Relaxed structures: R-3m Sb(0001) on P63/m Si3N4(10-10)

4 cells of Sb(0001) on 3 of Si3N4(10-10), with [10-10] along [1-210]; the film is strained by +1.3% and +0.6% in the plane and −1.2% along its normal. The learned potential PET-MAD placed the film on the substrate, for up to three pairs of terminations. DFT then relaxed up to 6 Å on each side of the interface, with the rest of the substrate held and the rest of the film rigid, and the same atoms of each slab alone.

The interface (N72Sb32Si54), relaxed in r2SCAN+rVV10:
158
Lattice="0 7.5971 0 -8.7082 0 0 0 0 46.08" pbc="T T F"
N -6.529 3.792 6.701
N -3.626 3.792 6.701
N -0.723 3.792 6.701
N -6.533 6.566 6.819
N -3.63 6.566 6.819
N -0.727 6.566 6.819
Si -7.984 7.366 6.881
Si -5.082 7.366 6.881
Si -2.179 7.366 6.881
N -7.983 1.39 7.003
N -5.08 1.39 7.003
N -2.178 1.39 7.003
Si -6.531 2.332 7.407
Si -3.629 2.332 7.407
Si -0.726 2.332 7.407
Si -6.53 5.009 7.775
Si -3.628 5.009 7.775
Si -0.725 5.009 7.775
N -7.982 5.274 8.73
N -5.079 5.274 8.73
N -2.177 5.274 8.73
N -6.531 2.349 9.164
N -3.628 2.349 9.164
N -0.725 2.349 9.164
Si -7.982 2.409 10.106
Si -5.079 2.409 10.106
Si -2.177 2.409 10.106
Si -7.984 5.399 10.467
Si -5.081 5.399 10.467
Si -2.179 5.399 10.467
N -6.533 6.233 10.909
N -3.63 6.233 10.909
N -0.728 6.233 10.909
N -7.983 1.015 11.125
N -5.08 1.015 11.125
N -2.177 1.015 11.125
N -7.983 3.803 11.131
N -5.08 3.803 11.131
N -2.177 3.803 11.131
Si -6.531 0.215 11.618
Si -3.628 0.215 11.618
Si -0.726 0.215 11.618
Si -7.982 3.583 12.853
Si -5.08 3.583 12.853
Si -2.177 3.583 12.853
N -6.531 0 13.332
N -3.628 0 13.332
N -0.726 0 13.332
N -6.531 2.776 13.353
N -3.628 2.776 13.353
N -0.726 2.776 13.353
N -7.982 5.169 13.554
N -5.08 5.169 13.554
N -2.177 5.169 13.554
Si -6.531 6.005 14.003
Si -3.628 6.005 14.003
Si -0.726 6.005 14.003
Si -6.531 1.377 14.376
Si -3.628 1.377 14.376
Si -0.726 1.377 14.376
N -7.982 1.406 15.324
N -5.08 1.406 15.324
N -2.177 1.406 15.324
N -6.531 6.191 15.726
N -3.628 6.191 15.726
N -0.726 6.191 15.726
Si -7.982 6.22 16.675
Si -5.08 6.22 16.675
Si -2.177 6.22 16.675
Si -7.982 1.592 17.047
Si -5.08 1.592 17.047
Si -2.177 1.592 17.047
N -6.531 2.428 17.497
N -3.628 2.428 17.497
N -0.726 2.428 17.497
N -7.982 0 17.718
N -5.08 0 17.718
N -2.177 0 17.718
N -7.982 4.821 17.698
N -5.08 4.821 17.698
N -2.177 4.821 17.698
Si -6.531 4.014 18.197
Si -3.628 4.014 18.197
Si -0.726 4.014 18.197
Si -7.982 7.382 19.433
Si -5.08 7.382 19.433
Si -2.177 7.382 19.433
N -6.53 3.804 19.908
N -3.631 3.803 19.912
N -0.726 3.797 19.918
N -6.53 6.577 19.935
N -3.629 6.576 19.935
N -0.727 6.576 19.93
N -7.988 1.373 20.119
N -5.076 1.375 20.124
N -2.179 1.371 20.126
Si -6.535 2.206 20.565
Si -3.624 2.21 20.579
Si -0.73 2.201 20.585
Si -6.53 5.177 20.96
Si -3.63 5.178 20.962
Si -0.727 5.181 20.957
N -7.984 5.217 21.904
N -5.08 5.211 21.92
N -2.177 5.208 21.908
N -0.74 2.34 22.319
N -6.546 2.387 22.275
N -3.607 2.404 22.303
Si -7.987 2.407 23.241
Si -5.082 2.444 23.212
Si -2.179 2.414 23.295
Si -7.985 5.327 23.638
Si -2.175 5.313 23.643
Si -5.088 5.309 23.664
N -5.075 0.954 24.07
N -3.623 6.147 24.12
N -6.539 6.16 24.143
N -0.731 6.166 24.081
N -7.964 0.964 24.245
N -2.185 0.973 24.342
N -5.142 3.741 24.332
N -7.963 3.753 24.292
N -2.165 3.76 24.322
Si -0.702 0.147 24.734
Si -6.479 0.189 24.739
Si -3.682 0.165 24.7
Sb -6.638 3.383 25.892
Sb -2.536 3.472 26.444
Sb -4.95 7.502 27.013
Sb -0.309 7.369 27.254
Sb -0.298 2.506 28.14
Sb -6.815 5.324 28.051
Sb -2.549 5.841 28.194
Sb -4.807 2.418 28.43
Sb -6.848 1.159 30.448
Sb -2.556 1.16 30.404
Sb -0.416 4.901 30.498
Sb -4.731 4.894 30.574
Sb -6.905 3.598 32.013
Sb -2.551 3.598 32.013
Sb -4.728 7.396 32.013
Sb -0.374 7.396 32.013
Sb -4.728 2.332 34.247
Sb -0.374 2.332 34.247
Sb -6.905 6.13 34.247
Sb -2.551 6.13 34.247
Sb -6.906 1.062 35.72
Sb -2.552 1.062 35.72
Sb -4.729 4.86 35.72
Sb -0.375 4.86 35.72
Sb -6.906 3.585 38.025
Sb -2.551 3.585 38.025
Sb -4.729 7.383 38.025
Sb -0.374 7.383 38.025
Sb -4.729 2.312 39.504
Sb -0.375 2.312 39.504
Sb -6.906 6.11 39.504
Sb -2.552 6.11 39.504

The strained slab of R-3m Sb(0001) alone (Sb32), relaxed in r2SCAN+rVV10:
32
Lattice="0 7.5971 0 -8.7082 0 0 0 0 25.92" pbc="T T F"
Sb -6.978 3.601 6.551
Sb -2.624 3.602 6.552
Sb -4.802 7.4 6.554
Sb -0.447 7.4 6.553
Sb -4.801 2.341 8.064
Sb -0.447 2.341 8.063
Sb -6.979 6.138 8.064
Sb -2.624 6.139 8.064
Sb -6.982 1.051 10.349
Sb -2.627 1.052 10.35
Sb -4.804 4.85 10.35
Sb -0.451 4.85 10.35
Sb -6.982 3.586 11.847
Sb -2.627 3.586 11.847
Sb -4.804 7.384 11.847
Sb -0.45 7.384 11.847
Sb -4.804 2.319 14.081
Sb -0.45 2.319 14.081
Sb -6.982 6.118 14.081
Sb -2.627 6.118 14.081
Sb -6.982 1.049 15.553
Sb -2.628 1.049 15.553
Sb -4.805 4.848 15.553
Sb -0.451 4.848 15.553
Sb -6.982 3.573 17.859
Sb -2.628 3.573 17.859
Sb -4.805 7.371 17.859
Sb -0.451 7.371 17.859
Sb -4.805 2.3 19.338
Sb -0.451 2.3 19.338
Sb -6.982 6.098 19.338
Sb -2.628 6.098 19.338
